Relaxed point defects in BaNiGe (Pnma)

Each is one defect in a periodic cell, named by the atoms that it adds and removes. Nearby atoms may have rearranged, and its site needn't be the most stable one. Unless it was free, the lattice is the bulk crystal's, which may come from another functional.

One interstitial H atom (Ba16Ge16HNi16), relaxed in r2SCAN with the lattice free:
49
Lattice="6.0449 8.3492 0.0004 0 16.6985 0 -12.0892 -8.3492 12.0386" pbc="T T T"
Ni 3.578 9.39 0.498
Ni 3.584 13.566 0.486
Ni 3.578 17.742 0.498
Ni 3.589 21.915 0.504
Ge 3.792 11.478 1.435
Ge 3.792 15.654 1.435
Ge 3.783 7.307 1.452
Ge 3.783 19.825 1.452
Ba 0.713 5.217 1.796
Ba 0.692 9.399 1.803
Ba 0.701 13.566 1.776
Ba 0.692 17.733 1.803
Ba -2.351 1.052 4.244
Ba -2.281 5.217 4.218
Ba -2.351 9.381 4.244
Ba -2.3 13.566 4.261
Ge 0.759 7.308 4.603
Ge 0.706 11.489 4.605
Ge 0.706 15.643 4.605
Ge 0.759 19.823 4.603
Ni -5.491 -3.133 5.539
Ni -5.514 1.053 5.529
Ni -5.514 9.381 5.529
Ni -5.298 5.217 5.656
H -3.855 5.217 6.214
Ni -0.566 7.306 6.527
Ni -0.633 11.476 6.509
Ni -0.633 15.656 6.509
Ni -0.566 19.826 6.527
Ge -6.869 5.217 7.444
Ge -6.836 -3.133 7.453
Ge -6.846 1.047 7.453
Ge -6.846 9.387 7.453
Ba -3.754 3.145 7.818
Ba -3.754 7.288 7.818
Ba -3.77 11.472 7.834
Ba -3.77 15.66 7.834
Ba -6.791 -1.041 10.269
Ba -6.784 3.136 10.258
Ba -6.784 7.298 10.258
Ba -6.791 11.474 10.269
Ge -9.861 -3.133 10.635
Ge -9.878 1.04 10.641
Ge -9.869 5.217 10.62
Ge -9.878 9.393 10.641
Ni -9.661 -5.218 11.578
Ni -9.661 -1.047 11.578
Ni -9.663 3.131 11.571
Ni -9.663 7.303 11.571

One interstitial F atom (Ba24FGe24Ni24), relaxed in r2SCAN with the lattice free:
73
Lattice="12.0716 0 0.0365 0 12.5499 0 -5.999 0 12.0551" pbc="T T T"
Ni 3.607 1.056 0.503
Ni 9.634 1.059 0.513
Ni 3.607 5.243 0.503
Ni 9.634 5.24 0.513
Ni 3.604 9.424 0.487
Ni 9.627 9.424 0.508
Ge 3.814 3.149 1.441
Ge 3.817 7.336 1.438
Ge 9.837 7.33 1.449
Ge 3.817 11.512 1.438
Ge 9.837 11.518 1.449
Ge 9.84 3.149 1.457
Ba 0.721 1.072 1.772
Ba 6.76 1.054 1.794
Ba 0.721 5.226 1.773
Ba 6.76 5.244 1.794
Ba 0.726 9.424 1.773
Ba 6.759 9.424 1.799
Ba 3.741 1.07 4.229
Ba 3.741 5.228 4.229
Ba 9.771 9.424 4.23
Ba 9.765 1.073 4.259
Ba 9.765 5.226 4.259
Ba 3.765 9.424 4.308
Ge 0.692 7.311 4.536
Ge 0.692 11.537 4.536
Ge 0.8 3.149 4.594
Ge 6.8 3.149 4.59
Ge 6.84 7.328 4.61
Ge 6.84 11.52 4.61
Ni 0.404 9.424 5.412
Ni 0.573 1.055 5.519
Ni 6.605 1.063 5.529
Ni 0.573 5.243 5.519
Ni 6.605 5.235 5.529
Ni 6.656 9.424 5.54
Ni -0.522 3.149 6.528
Ni 5.502 3.149 6.541
Ni -0.541 7.324 6.525
Ni -0.541 11.524 6.525
Ni 5.65 7.335 6.614
F 2.765 9.424 6.588
Ni 5.65 11.513 6.614
Ge -0.802 9.424 7.425
Ge -0.727 1.064 7.468
Ge 5.32 1.062 7.491
Ge -0.727 5.234 7.468
Ge 5.32 5.236 7.491
Ge 5.533 9.424 7.558
Ba -3.698 3.149 7.817
Ba 2.35 3.149 7.835
Ba -3.639 7.303 7.846
Ba 2.349 7.313 7.802
Ba -3.639 11.545 7.846
Ba 2.349 11.535 7.802
Ba -0.669 3.149 10.278
Ba 5.369 3.149 10.3
Ba -0.657 7.339 10.281
Ba 5.387 7.315 10.31
Ba -0.657 11.51 10.281
Ba 5.387 11.533 10.31
Ge -3.739 1.062 10.637
Ge -3.739 5.237 10.637
Ge -3.754 9.424 10.627
Ge 2.287 9.424 10.642
Ge 2.286 1.064 10.654
Ge 2.286 5.235 10.654
Ni -3.534 3.149 11.58
Ni 2.496 3.149 11.594
Ni -3.527 7.332 11.573
Ni 2.505 7.331 11.574
Ni -3.527 11.516 11.573
Ni 2.505 11.517 11.574

One interstitial B atom (BBa24Ge24Ni24), relaxed in r2SCAN with the lattice free:
73
Lattice="12.1598 -0.0001 0.0099 0.0001 12.4879 0 -6.0702 0 12.0387" pbc="T T T"
Ni 3.664 5.184 0.44
Ni 3.601 1.02 0.503
Ni 9.7 1.02 0.481
Ni 9.729 5.184 0.469
Ni 3.601 9.349 0.503
Ni 9.7 9.349 0.481
Ge 3.868 3.121 1.398
Ge 9.926 3.106 1.422
Ge 3.868 7.248 1.398
Ge 9.926 7.263 1.422
Ge 3.838 11.428 1.424
Ge 9.896 11.428 1.44
Ba 0.722 1.022 1.814
Ba 6.824 1.028 1.76
Ba 0.781 5.185 1.79
Ba 6.853 5.184 1.792
Ba 0.722 9.347 1.814
Ba 6.824 9.341 1.76
Ba 9.765 1.056 4.239
Ba 3.95 1.196 4.203
Ba 3.821 5.184 4.229
Ba 9.906 5.184 4.222
Ba 3.95 9.173 4.203
Ba 9.765 9.312 4.239
Ge 1.8 11.428 4.391
Ge 0.81 3.044 4.583
Ge 6.921 3.115 4.614
Ge 0.81 7.325 4.583
Ge 6.921 7.254 4.614
Ge 6.847 11.428 4.59
B -0.071 11.428 5.019
Ni 0.465 0.806 5.422
Ni 0.465 9.563 5.422
Ni 0.666 5.185 5.492
Ni 6.678 1.021 5.561
Ni 6.712 5.184 5.573
Ni 6.678 9.348 5.561
Ni -0.515 3.072 6.466
Ni 5.545 3.105 6.525
Ni -0.515 7.297 6.466
Ni 5.545 7.264 6.525
Ni 5.527 11.428 6.522
Ni -0.881 11.428 6.658
Ge -0.654 5.185 7.412
Ge 5.321 1.026 7.478
Ge -0.795 1.057 7.483
Ge 5.314 5.184 7.459
Ge -0.795 9.312 7.483
Ge 5.321 9.343 7.478
Ba -3.736 3.114 7.809
Ba 2.357 3.103 7.821
Ba -3.736 7.255 7.809
Ba 2.357 7.266 7.821
Ba -3.857 11.428 7.847
Ba 2.302 11.428 7.763
Ba -0.684 3.133 10.232
Ba -0.684 7.236 10.232
Ba 5.391 3.103 10.268
Ba 5.391 7.266 10.268
Ba -0.734 11.428 10.252
Ba 5.336 11.428 10.28
Ge -3.83 1.021 10.635
Ge 2.266 1.018 10.61
Ge -3.79 5.185 10.594
Ge 2.299 5.184 10.601
Ge -3.83 9.348 10.635
Ge 2.266 9.351 10.61
Ni -3.579 3.104 11.548
Ni -3.579 7.265 11.548
Ni 2.493 3.102 11.551
Ni 2.493 7.266 11.551
Ni -3.6 11.428 11.576
Ni 2.453 11.428 11.577

One interstitial C atom (Ba24CGe24Ni24), relaxed in r2SCAN with the lattice free:
73
Lattice="12.1355 0 0.0332 0 12.4602 0 -6.0347 0 12.0395" pbc="T T T"
Ni 3.586 1.038 0.484
Ni 9.621 1.033 0.526
Ni 3.608 5.188 0.475
Ni 9.678 5.188 0.474
Ni 3.586 9.339 0.484
Ni 9.621 9.343 0.526
Ge 3.808 3.116 1.432
Ge 9.889 3.125 1.429
Ge 3.808 7.261 1.432
Ge 9.889 7.252 1.429
Ge 3.789 11.418 1.422
Ge 9.832 11.418 1.468
Ba 0.706 1.036 1.76
Ba 6.761 1.009 1.841
Ba 0.729 5.188 1.789
Ba 6.812 5.188 1.814
Ba 0.706 9.34 1.76
Ba 6.761 9.368 1.841
Ba 3.685 1.007 4.229
Ba 9.964 1.169 4.238
Ba 3.785 5.188 4.236
Ba 9.964 9.208 4.238
Ba 3.685 9.37 4.229
Ba 9.849 5.188 4.266
Ge 6.848 3.036 4.608
Ge 0.81 3.118 4.608
Ge 0.81 7.258 4.608
Ge 6.848 7.34 4.608
Ge 0.74 11.418 4.593
Ge 7.754 11.418 4.552
C 5.833 11.418 4.892
Ni 6.486 0.807 5.425
Ni 6.486 9.57 5.425
Ni 6.714 5.188 5.51
Ni 0.578 1.035 5.567
Ni 0.599 5.188 5.566
Ni 0.578 9.341 5.567
Ni -0.559 3.112 6.522
Ni 5.517 3.069 6.485
Ni -0.559 7.264 6.522
Ni 5.517 7.307 6.485
Ni -0.583 11.418 6.522
Ni 5.241 11.418 6.592
Ge 5.383 5.188 7.425
Ge -0.782 1.037 7.48
Ge 5.296 1.054 7.531
Ge -0.786 5.188 7.462
Ge -0.782 9.339 7.481
Ge 5.296 9.323 7.531
Ba -3.742 3.109 7.821
Ba 2.319 3.119 7.821
Ba -3.742 7.268 7.821
Ba 2.319 7.257 7.821
Ba -3.805 11.418 7.832
Ba 2.231 11.418 7.845
Ba -0.702 3.109 10.276
Ba 5.366 3.134 10.251
Ba 5.366 7.242 10.251
Ba -0.702 7.267 10.276
Ba -0.737 11.418 10.28
Ba 5.311 11.418 10.271
Ge -3.819 1.035 10.618
Ge 2.244 1.034 10.643
Ge -3.789 5.188 10.606
Ge 2.273 5.188 10.615
Ge -3.819 9.342 10.618
Ge 2.244 9.342 10.643
Ni -3.595 3.113 11.566
Ni 2.484 3.112 11.574
Ni -3.595 7.263 11.566
Ni 2.484 7.265 11.574
Ni -3.628 11.418 11.577
Ni 2.452 11.418 11.597

One interstitial O atom (Ba24Ge24Ni24O), relaxed in r2SCAN with the lattice free:
73
Lattice="12.0206 0 0.0494 0 12.5235 0.0001 -5.9602 0 12.0796" pbc="T T T"
Ni 3.567 1.058 0.504
Ni 9.593 1.062 0.549
Ni 3.567 5.227 0.504
Ni 9.593 5.223 0.549
Ni 3.598 9.404 0.475
Ni 9.677 9.404 0.678
Ge 3.785 3.143 1.447
Ge 3.809 7.318 1.417
Ge 3.809 11.491 1.417
Ge 9.81 3.142 1.481
Ge 9.839 7.289 1.534
Ge 9.839 11.52 1.534
Ba 0.731 1.068 1.789
Ba 6.719 1.051 1.821
Ba 0.731 5.217 1.789
Ba 6.719 5.234 1.821
Ba 0.755 9.404 1.757
Ba 6.737 9.404 1.828
Ba 3.724 1.047 4.281
Ba 9.722 1.078 4.292
Ba 3.724 5.238 4.281
Ba 9.722 5.207 4.292
Ba 3.738 9.404 4.255
Ba 9.727 9.404 4.31
Ge 0.795 3.142 4.598
Ge 6.792 3.142 4.647
Ge 0.841 7.299 4.583
Ge 6.79 7.315 4.645
Ge 0.841 11.509 4.583
Ge 6.79 11.493 4.646
Ni 0.542 9.404 5.415
Ni 0.569 1.06 5.527
Ni 0.569 5.225 5.527
Ni 6.574 1.056 5.588
Ni 6.574 5.229 5.588
Ni 6.582 9.404 5.585
Ni -0.575 7.293 6.434
Ni -0.575 11.515 6.434
Ni -0.546 3.142 6.528
Ni 5.451 3.142 6.57
Ni 5.442 7.316 6.565
Ni 5.442 11.492 6.565
Ge -0.801 9.404 7.347
Ge -0.734 1.045 7.471
Ge 5.241 1.054 7.517
Ge -0.734 5.24 7.471
Ge 5.241 5.231 7.517
Ge 5.24 9.404 7.506
Ba -3.69 3.142 7.827
Ba -3.717 7.291 7.823
Ba -3.717 11.517 7.823
Ba 2.309 3.142 7.864
Ba 2.207 7.442 7.907
Ba 2.207 11.366 7.907
O 0.403 9.404 8.805
Ba -0.622 7.406 10.239
Ba -0.622 11.402 10.239
Ba -0.662 3.142 10.292
Ba 5.351 3.142 10.328
Ba 5.348 7.306 10.318
Ba 5.348 11.502 10.318
Ge -3.709 1.054 10.643
Ge -3.709 5.231 10.643
Ge -3.692 9.404 10.61
Ge 2.293 1.044 10.701
Ge 2.293 5.241 10.701
Ge 2.484 9.404 10.814
Ni -3.502 3.142 11.589
Ni 2.5 3.142 11.637
Ni -3.488 7.319 11.575
Ni -3.488 11.489 11.575
Ni 2.547 7.312 11.69
Ni 2.547 11.496 11.69
